Relaxed surfaces of InBO3 (R-3c)

Miller indices refer to the conventional cell with roughly a = 4.8 Å, c = 15.4 Å. A slab's termination, or an adsorbate's site, needn't be the most stable one. Unless it was free, the lattice is the bulk crystal's, which may come from another functional.

A (10-14) slab (8 B, 8 In and 24 O atoms), relaxed in r2SCAN+rVV10:
40
Lattice="4.8347 0 0 0 7.5885 0 0 0 24.4624" pbc="T T F"
O 0.76 1.664 7.164
O 4.075 5.458 7.164
B 0.061 2.56 7.88
O 3.496 2.586 7.864
O 1.339 6.38 7.864
B 4.774 6.354 7.88
In 2.36 0.724 8.056
In 2.475 4.518 8.056
O 0.713 3.494 8.718
O 4.121 7.288 8.718
O 1.715 1.001 10.07
O 3.119 4.795 10.07
O 3.795 1.883 10.801
In 0.034 3.757 10.778
O 1.04 5.677 10.801
In 4.801 7.552 10.778
B 2.419 1.889 10.852
B 2.416 5.683 10.852
O 1.749 2.782 11.647
O 3.086 6.577 11.647
O 0.669 0.298 12.816
O 4.166 4.092 12.816
B 4.833 1.192 13.61
B 0.001 4.986 13.61
O 3.457 1.198 13.662
In 2.451 3.117 13.685
O 1.377 4.992 13.662
In 2.383 6.911 13.685
O 0.702 2.079 14.392
O 4.133 5.874 14.392
O 3.131 3.381 15.744
O 1.704 7.175 15.744
In 0.058 2.357 16.406
In 4.777 6.151 16.406
B 2.356 0.52 16.582
O 3.756 0.494 16.598
O 1.079 4.288 16.598
B 2.478 4.314 16.582
O 1.658 1.416 17.299
O 3.177 5.211 17.299

A (10-14) slab (12 B, 12 In and 36 O atoms), relaxed in r2SCAN+rVV10 with the first 20 atoms held:
60
Lattice="4.8347 0 0 0 7.5885 0 0 0 30.1344" pbc="T T F"
O 0.688 0.306 12.842
O 4.147 4.101 12.842
B 0 1.183 13.649
O 3.459 1.183 13.649
In 2.417 3.08 13.649
B 0 4.977 13.649
O 1.376 4.977 13.649
In 2.417 6.874 13.649
O 0.688 2.06 14.456
O 4.147 5.854 14.456
O 3.105 3.387 15.678
O 1.729 7.181 15.678
B 2.417 0.469 16.485
O 3.793 0.469 16.485
In 0 2.366 16.485
O 1.041 4.263 16.485
B 2.417 4.263 16.485
In 0 6.16 16.485
O 1.729 1.346 17.292
O 3.105 5.14 17.292
O 0.762 1.661 7.171
O 4.073 5.455 7.171
B 0.062 2.555 7.889
O 3.495 2.579 7.865
B 4.773 6.35 7.889
O 1.339 6.373 7.865
In 2.367 0.714 8.051
In 2.468 4.508 8.051
O 0.708 3.489 8.73
O 4.126 7.283 8.73
O 1.724 0.99 10.065
O 3.11 4.784 10.065
B 2.419 1.886 10.841
O 3.793 1.891 10.801
In 0.022 3.773 10.795
O 1.041 5.685 10.801
B 2.416 5.68 10.841
In 4.813 7.567 10.795
O 1.736 2.777 11.63
O 3.099 6.571 11.63
O 4.153 2.67 18.505
O 0.682 6.464 18.505
In 2.439 1.673 19.339
B 0.002 3.56 19.293
O 1.376 3.556 19.333
In 2.395 5.468 19.339
O 3.459 7.35 19.333
B 4.833 7.355 19.293
O 0.693 0.662 20.069
O 4.142 4.456 20.069
O 3.126 1.957 21.405
O 1.709 5.751 21.405
In 0.05 0.938 22.083
In 4.784 4.732 22.083
B 2.479 2.891 22.245
B 2.356 6.685 22.245
O 1.078 2.868 22.27
O 3.757 6.662 22.27
O 3.179 3.786 22.963
O 1.655 7.58 22.963
